Relaxed structures: Pnma YCrO3(001) on P-43m Cu3TaS4(110)

1 cell of YCrO3(001) on 1 of Cu3TaS4(110), with [100] along [001]; the film is strained by +2.4% and −1.4% in the plane and −0.3% along its normal. The learned potential PET-MAD placed the film on the substrate, for up to three pairs of terminations. DFT then relaxed up to 6 Å on each side of the interface, with the rest of the substrate held and the rest of the film rigid, and the same atoms of each slab alone.

The interface (14 Cr, 15 Cu, 42 O, 20 S, 5 Ta and 14 Y atoms), relaxed in r2SCAN+rVV10:
110
Lattice="5.4481 0 0 0 7.7047 0 0 0 50.4" pbc="T T F"
S 4.171 4.212 6.613
Cu 2.97 6 7.064
Ta 2.741 3.852 8.429
S 1.366 2.035 8.473
Cu 0.016 3.923 8.527
S 1.402 5.798 8.614
S 4.036 3.804 10.345
Cu 2.653 1.918 10.389
Cu 2.778 5.724 10.465
S 4.054 7.703 10.464
Cu 0 0 12.344
Ta 2.724 0 12.344
S 1.391 1.885 12.344
S 1.391 5.819 12.344
S 4.057 0 14.229
Cu 2.724 1.926 14.27
S 4.057 3.852 14.31
Cu 2.724 5.779 14.27
S 1.391 1.967 16.196
Cu 0 3.852 16.196
Ta 2.724 3.852 16.196
S 1.391 5.738 16.196
Cu 2.724 1.926 18.122
S 4.057 3.852 18.081
Cu 2.724 5.779 18.122
S 4.057 0 18.163
Cu 0 0 20.048
Ta 2.724 0 20.048
S 1.391 1.885 20.048
S 1.391 5.819 20.048
Cu 2.879 5.617 21.811
S 4.062 7.669 21.934
S 3.921 3.654 22.042
Cu 2.581 1.837 22.137
Cu 0.083 3.825 23.53
S 1.428 5.796 23.491
S 1.323 2.028 24.061
Ta 2.686 3.992 24.145
Cu 2.968 6.576 24.985
S 4.58 5.011 25.252
O 2.079 4.112 26.201
O 2.117 7.529 26.397
O 3.665 2.029 26.874
Y 1.417 2.01 27.005
Cr 3.781 3.974 27.265
Y 0.876 5.83 27.279
Cr 3.76 0.144 27.368
O 4.045 5.909 27.835
O 0.095 0.51 28.192
O 0.086 3.586 28.176
O 2.8 3.619 28.89
O 2.847 0.453 28.973
O 1.309 5.887 29.383
Y 4.221 2.079 29.721
Cr 1.132 0.125 29.86
Cr 1.141 3.942 29.851
Y 3.508 5.889 29.999
O 0.948 2.035 30.38
O 4.943 4.36 30.861
O 4.958 7.386 30.878
O 2.206 4.367 31.459
O 2.201 7.4 31.469
O 3.67 2.031 31.905
Y 0.781 5.883 32.357
Cr 3.859 0.105 32.457
Cr 3.858 3.957 32.458
Y 1.488 2.031 32.558
O 4.045 5.883 33.01
O 0.044 0.534 33.47
O 0.044 3.528 33.471
O 2.768 0.535 34.049
O 2.768 3.527 34.048
O 1.322 5.883 34.51
Y 4.212 2.031 34.961
Cr 1.135 0.106 35.062
Cr 1.134 3.956 35.062
Y 3.505 5.883 35.163
O 0.947 2.031 35.614
O 4.948 4.386 36.075
O 4.948 7.381 36.075
O 2.224 4.386 36.654
O 2.225 7.38 36.653
O 3.67 2.031 37.114
Y 0.781 5.883 37.566
Cr 3.859 0.105 37.666
Cr 3.858 3.957 37.667
Y 1.488 2.031 37.767
O 4.045 5.883 38.219
O 0.044 0.534 38.679
O 0.044 3.528 38.68
O 2.758 0.556 39.248
O 2.758 3.506 39.247
O 1.34 5.884 39.737
Y 4.188 2.031 40.191
Cr 1.15 0.097 40.282
Cr 1.149 3.967 40.281
Y 3.506 5.882 40.428
O 0.923 2.031 40.834
O 4.922 4.31 41.178
O 4.924 7.451 41.18
O 2.255 4.355 41.906
O 2.258 7.41 41.904
O 3.56 2.032 42.643
Cr 4.01 0.073 42.832
Cr 4.01 3.991 42.833
Y 1.259 2.035 42.98
Y 0.817 5.886 42.966
O 3.983 5.883 43.296
O 0.208 0.281 43.755
O 0.208 3.783 43.756

The strained slab of Pnma YCrO3(001) alone (14 Cr, 42 O and 14 Y atoms), relaxed in r2SCAN+rVV10:
70
Lattice="5.4481 0 0 0 7.7047 0 0 0 30.72" pbc="T T F"
O 2.007 4.133 6.702
O 2.006 7.646 6.702
O 3.655 2.037 7.193
Y 1.417 2.037 7.513
Y 0.963 5.89 7.482
Cr 3.681 0.15 7.594
Cr 3.681 3.924 7.595
O 4.071 5.89 7.845
O 0.001 0.522 8.557
O 0 3.553 8.556
O 2.811 0.449 9.231
O 2.811 3.625 9.231
O 1.326 5.889 9.616
Y 4.229 2.037 10.013
Cr 1.117 0.109 10.153
Cr 1.117 3.965 10.153
Y 3.535 5.889 10.209
O 0.957 2.038 10.674
O 4.948 4.403 11.169
O 4.948 7.376 11.169
O 2.214 4.396 11.74
O 2.214 7.383 11.74
O 3.664 2.037 12.201
Y 0.775 5.889 12.652
Cr 3.853 0.111 12.753
Cr 3.852 3.963 12.753
Y 1.482 2.037 12.854
O 4.04 5.889 13.305
O 0.038 0.54 13.766
O 0.038 3.534 13.767
O 2.762 0.541 14.345
O 2.762 3.534 14.344
O 1.316 5.889 14.806
Y 4.206 2.037 15.257
Cr 1.129 0.112 15.358
Cr 1.128 3.962 15.358
Y 3.499 5.889 15.458
O 0.941 2.037 15.91
O 4.943 4.393 16.371
O 4.942 7.387 16.37
O 2.218 4.392 16.949
O 2.219 7.386 16.949
O 3.664 2.037 17.41
Y 0.775 5.889 17.861
Cr 3.853 0.111 17.962
Cr 3.852 3.963 17.962
Y 1.482 2.037 18.063
O 4.04 5.889 18.514
O 0.038 0.54 18.975
O 0.038 3.534 18.976
O 2.752 0.562 19.543
O 2.752 3.512 19.543
O 1.335 5.89 20.032
Y 4.182 2.038 20.487
Cr 1.144 0.103 20.577
Cr 1.143 3.973 20.577
Y 3.5 5.888 20.724
O 0.917 2.037 21.129
O 4.916 4.316 21.474
O 4.918 7.457 21.475
O 2.249 4.361 22.201
O 2.252 7.416 22.2
O 3.554 2.038 22.939
Cr 4.004 0.079 23.127
Cr 4.004 3.998 23.129
Y 1.253 2.041 23.276
Y 0.811 5.892 23.261
O 3.977 5.889 23.592
O 0.202 0.287 24.051
O 0.202 3.789 24.052
